Relaxed structures from a DFT study of Ta on Si's site in SiC (P63mc)

They can include metastable forms and reference structures, such as a clean host or a free molecule. Learned potentials proposed many of the starting structures, and made any amorphous part.

A periodic cell (C200Si199Ta, charge -1, net moment 2 μB), relaxed in r2SCAN:
400
Lattice="15.3893 0 0 -7.6947 13.3275 0 0 0 20.1545" pbc="T T T"
Si -0.002 0.001 0.001
Si 9.234 0.001 0.001
Si 12.311 0.001 0
Si -1.54 2.666 0
Si 1.536 2.665 -0.001
Si 4.616 2.665 0.003
Si 7.696 2.665 -0.001
Si 10.772 2.666 0
Si -3.078 5.33 0.001
Si -0.002 5.33 -0.001
Si 3.077 5.331 0.001
Si 6.156 5.331 0.001
Si 9.235 5.33 -0.001
Si 1.537 7.998 0.003
Si 4.616 7.998 0.001
Si 7.695 7.998 0.003
Si -3.078 10.662 0.043
Si 3.078 10.665 -0.001
Si 6.154 10.665 -0.001
C -0.001 0.001 1.889
C 3.063 0.014 1.872
C 6.17 0.014 1.872
C 9.233 0.001 1.889
C 12.311 0.001 1.887
C -1.54 2.665 1.887
C 1.534 2.669 1.884
C 4.616 2.667 1.891
C 7.699 2.669 1.884
C 10.773 2.665 1.887
C -3.078 5.331 1.889
C 0 5.326 1.884
C 3.077 5.331 1.889
C 6.156 5.331 1.889
C 9.233 5.326 1.884
C -1.535 7.977 1.872
C 1.54 7.996 1.891
C 4.616 7.997 1.889
C 7.693 7.996 1.891
C 10.767 7.977 1.872
C 0.019 10.668 1.872
C 3.082 10.665 1.884
C 6.15 10.665 1.884
C 9.214 10.668 1.872
C -3.078 10.662 1.964
Si -0.001 1.777 2.518
Si 3.07 1.784 2.521
Si 6.162 1.784 2.521
Si 9.234 1.777 2.518
Si 12.311 1.777 2.518
Si -1.54 4.443 2.518
Si 1.536 4.442 2.519
Si 4.616 4.443 2.521
Si 7.696 4.442 2.519
Si 10.773 4.443 2.518
Si -3.078 7.115 2.519
Si 0.002 7.099 2.521
Si 3.077 7.108 2.521
Si 6.155 7.108 2.521
Si 9.231 7.099 2.521
Si -4.668 9.745 2.518
Si -1.489 9.745 2.518
Si 1.548 9.777 2.521
Si 4.616 9.776 2.519
Si 7.685 9.777 2.521
Si -6.15 12.436 2.519
Si -0.006 12.436 2.519
Si 3.077 12.44 2.518
Si 6.155 12.44 2.518
Si -3.078 12.498 2.518
C -4.837 9.647 4.349
C -1.319 9.647 4.349
C -3.078 12.694 4.349
C -0.003 1.779 4.415
C 3.054 1.82 4.414
C 6.179 1.82 4.414
C 9.236 1.779 4.415
C 12.311 1.777 4.415
C -1.54 4.44 4.415
C 1.539 4.443 4.414
C 4.616 4.449 4.415
C 7.693 4.443 4.414
C 10.772 4.44 4.415
C -3.078 7.111 4.416
C 0.025 7.067 4.414
C 3.082 7.105 4.415
C 6.15 7.105 4.415
C 9.208 7.067 4.414
C 1.587 9.773 4.414
C 4.616 9.773 4.414
C 7.645 9.773 4.414
C -6.154 12.438 4.416
C -0.002 12.438 4.416
C 3.08 12.441 4.415
C 6.152 12.441 4.415
Ta -3.078 10.662 4.753
Si 0 0 5.038
Si 9.233 0 5.038
Si 12.311 0.002 5.038
Si 3.063 0.052 5.043
Si 6.17 0.052 5.043
Si 1.53 2.68 5.04
Si 4.616 2.673 5.034
Si 7.703 2.68 5.04
Si 10.774 2.665 5.038
Si 13.848 2.665 5.038
Si -3.078 5.332 5.038
Si 0.007 5.317 5.04
Si 3.077 5.331 5.036
Si 6.155 5.331 5.036
Si 9.225 5.317 5.04
Si -1.502 7.959 5.043
Si 1.545 7.993 5.034
Si 4.616 7.997 5.036
Si 7.688 7.993 5.034
Si 10.735 7.959 5.043
Si 0.051 10.65 5.043
Si 9.181 10.65 5.043
Si 3.094 10.663 5.04
Si 6.139 10.663 5.04
C -0.002 0.001 6.93
C 3.073 0.008 6.932
C 6.16 0.008 6.932
C 9.235 0.001 6.93
C 12.311 0.001 6.929
C -1.54 2.665 6.929
C 1.534 2.668 6.932
C 4.616 2.668 6.927
C 7.698 2.668 6.932
C 10.773 2.665 6.929
C -3.078 5.33 6.93
C -0.001 5.327 6.932
C 3.077 5.331 6.928
C 6.155 5.331 6.928
C 9.233 5.327 6.932
C -1.535 7.989 6.932
C 1.54 7.996 6.927
C 4.616 7.997 6.928
C 7.693 7.996 6.927
C 10.767 7.989 6.932
C -3.078 10.662 6.947
C 0.009 10.662 6.932
C 3.081 10.665 6.932
C 6.151 10.665 6.932
C 9.224 10.662 6.932
Si -3.078 8.899 7.543
Si -4.606 11.544 7.543
Si -1.551 11.544 7.543
Si 1.538 0.889 7.561
Si 4.616 0.888 7.556
Si 7.695 0.889 7.561
Si 10.772 0.889 7.558
Si 13.85 0.889 7.558
Si -0.001 3.554 7.562
Si 3.077 3.554 7.556
Si 6.156 3.554 7.556
Si 9.234 3.554 7.562
Si 12.311 3.555 7.558
Si -1.539 6.219 7.561
Si 1.537 6.22 7.556
Si 4.616 6.22 7.556
Si 7.695 6.22 7.556
Si 10.772 6.219 7.561
Si -0.002 8.886 7.556
Si 3.077 8.886 7.556
Si 6.155 8.886 7.556
Si 9.234 8.886 7.556
Si 1.539 11.551 7.561
Si 4.616 11.552 7.562
Si 7.693 11.551 7.561
C 1.536 0.891 9.458
C 4.616 0.889 9.455
C 7.697 0.891 9.458
C 10.773 0.889 9.456
C 13.849 0.889 9.456
C -0.001 3.554 9.458
C 3.077 3.554 9.454
C 6.155 3.554 9.454
C 9.234 3.554 9.458
C 12.311 3.554 9.456
C -1.539 6.217 9.458
C 1.538 6.22 9.454
C 4.616 6.22 9.453
C 7.694 6.22 9.454
C 10.772 6.217 9.458
C -3.078 8.878 9.455
C -0.001 8.885 9.455
C 3.077 8.886 9.454
C 6.155 8.886 9.454
C 9.233 8.885 9.455
C -4.623 11.554 9.455
C -1.533 11.554 9.455
C 1.541 11.552 9.458
C 4.616 11.552 9.458
C 7.691 11.552 9.458
Si -0.001 0.001 10.078
Si 9.234 0.001 10.078
Si 12.311 0.001 10.078
Si -1.54 2.666 10.078
Si 1.538 2.665 10.078
Si 4.616 2.664 10.076
Si 7.694 2.665 10.078
Si 10.772 2.666 10.078
Si -3.078 5.331 10.078
Si -0.001 5.331 10.078
Si 3.077 5.331 10.075
Si 6.155 5.331 10.075
Si 9.234 5.331 10.078
Si -4.614 7.998 10.075
Si -1.542 7.998 10.075
Si 1.537 7.998 10.076
Si 4.616 7.997 10.075
Si 7.696 7.998 10.076
Si -6.154 10.665 10.075
Si -3.078 10.662 10.065
Si -0.003 10.665 10.075
Si 3.077 10.663 10.078
Si 6.155 10.663 10.078
Si -4.618 13.325 10.075
Si -1.539 13.325 10.075
C -0.001 0.001 11.968
C 3.077 0.001 11.968
C 6.155 0.001 11.968
C 9.233 0.001 11.968
C 12.311 0.001 11.968
C -1.54 2.666 11.968
C 1.539 2.666 11.968
C 4.616 2.666 11.967
C 7.694 2.666 11.968
C 10.772 2.666 11.968
C -3.078 5.331 11.968
C 0 5.332 11.968
C 3.078 5.332 11.966
C 6.155 5.332 11.966
C 9.232 5.332 11.968
C -4.618 7.997 11.968
C -1.539 7.997 11.968
C 1.539 7.997 11.967
C 4.616 7.997 11.966
C 7.694 7.997 11.967
C -6.157 10.662 11.968
C -3.078 10.662 11.963
C 0 10.662 11.968
C 3.077 10.662 11.968
C 6.155 10.662 11.968
Si 0 1.777 12.597
Si 3.078 1.776 12.597
Si 6.155 1.776 12.597
Si 9.233 1.777 12.597
Si 12.311 1.777 12.597
Si -1.539 4.443 12.597
Si 1.539 4.443 12.597
Si 4.616 4.443 12.596
Si 7.694 4.443 12.597
Si 10.772 4.443 12.597
Si -3.078 7.109 12.596
Si -0.001 7.109 12.597
Si 3.077 7.109 12.596
Si 6.155 7.109 12.596
Si 9.234 7.109 12.597
Si -4.616 9.775 12.595
Si -1.541 9.775 12.595
Si 1.537 9.774 12.597
Si 4.616 9.773 12.597
Si 7.695 9.774 12.597
Si -6.155 12.439 12.596
Si -3.078 12.438 12.595
Si -0.001 12.439 12.596
Si 3.077 12.439 12.597
Si 6.155 12.439 12.597
C 0 1.778 14.492
C 3.078 1.777 14.493
C 6.155 1.777 14.493
C 9.233 1.778 14.492
C 12.311 1.777 14.492
C -1.539 4.443 14.492
C 1.539 4.443 14.492
C 4.616 4.443 14.492
C 7.693 4.443 14.492
C 10.771 4.443 14.492
C -3.078 7.108 14.493
C -0.001 7.109 14.493
C 3.077 7.108 14.492
C 6.155 7.108 14.492
C 9.233 7.109 14.493
C -4.617 9.774 14.493
C -1.54 9.774 14.493
C 1.538 9.774 14.493
C 4.616 9.773 14.492
C 7.694 9.774 14.493
C -6.156 12.439 14.493
C -3.078 12.439 14.493
C -0.001 12.439 14.493
C 3.078 12.439 14.492
C 6.155 12.439 14.492
Si -0.001 0 15.114
Si 3.078 -0.001 15.117
Si 6.155 -0.001 15.117
Si 9.233 0 15.114
Si 12.311 0 15.115
Si -1.539 2.666 15.115
Si 1.539 2.666 15.115
Si 4.616 2.666 15.116
Si 7.694 2.666 15.115
Si 10.772 2.666 15.115
Si -3.078 5.331 15.114
Si 0 5.332 15.115
Si 3.077 5.332 15.116
Si 6.155 5.332 15.116
Si 9.233 5.332 15.115
Si -4.616 7.998 15.117
Si -1.54 7.998 15.117
Si 1.538 7.997 15.116
Si 4.616 7.997 15.116
Si 7.694 7.997 15.116
Si -6.155 10.663 15.117
Si -3.078 10.662 15.117
Si -0.002 10.663 15.117
Si 3.077 10.662 15.115
Si 6.155 10.662 15.115
C -0.002 0.001 17.001
C 3.077 -0.001 17.006
C 6.155 -0.001 17.006
C 9.234 0.001 17.001
C 12.311 0.001 17.003
C -1.54 2.666 17.003
C 1.539 2.666 17.003
C 4.616 2.666 17.004
C 7.694 2.666 17.003
C 10.772 2.666 17.003
C -3.078 5.33 17.001
C 0 5.331 17.003
C 3.077 5.331 17.005
C 6.155 5.331 17.005
C 9.232 5.331 17.003
C -4.616 7.998 17.006
C -1.541 7.998 17.006
C 1.539 7.997 17.004
C 4.616 7.997 17.005
C 7.694 7.997 17.004
C -6.155 10.663 17.006
C -3.078 10.662 17.007
C -0.002 10.663 17.006
C 3.078 10.662 17.003
C 6.155 10.662 17.003
Si 1.537 0.889 17.633
Si 4.616 0.889 17.637
Si 7.696 0.889 17.633
Si 10.772 0.889 17.635
Si 13.85 0.889 17.635
Si -0.001 3.554 17.634
Si 3.077 3.554 17.636
Si 6.155 3.554 17.636
Si 9.233 3.554 17.634
Si 12.311 3.554 17.635
Si -1.54 6.218 17.633
Si 1.538 6.22 17.636
Si 4.616 6.22 17.637
Si 7.694 6.22 17.636
Si 10.773 6.218 17.633
Si -3.078 8.889 17.644
Si 0 8.885 17.637
Si 3.077 8.886 17.636
Si 6.155 8.886 17.636
Si 9.233 8.885 17.637
Si -4.614 11.549 17.644
Si -1.543 11.549 17.644
Si 1.539 11.552 17.633
Si 4.616 11.551 17.634
Si 7.693 11.552 17.633
C 1.534 0.891 19.524
C 4.616 0.89 19.528
C 7.698 0.891 19.524
C 10.773 0.889 19.529
C 13.849 0.889 19.529
C -0.001 3.554 19.527
C 3.077 3.554 19.531
C 6.155 3.554 19.531
C 9.234 3.554 19.527
C 12.311 3.554 19.529
C -1.54 6.216 19.524
C 1.538 6.22 19.531
C 4.616 6.22 19.531
C 7.694 6.22 19.531
C 10.773 6.216 19.524
C -3.078 8.889 19.542
C 0 8.885 19.528
C 3.077 8.886 19.531
C 6.155 8.886 19.531
C 9.232 8.885 19.528
C -4.614 11.549 19.542
C -1.543 11.549 19.542
C 1.542 11.554 19.524
C 4.616 11.552 19.527
C 7.691 11.554 19.524
Si 3.072 0.005 20.151
Si 6.16 0.005 20.151
Si -1.538 7.99 20.151
Si 10.771 7.99 20.151
Si 0.006 10.665 20.151
Si 9.227 10.665 20.151
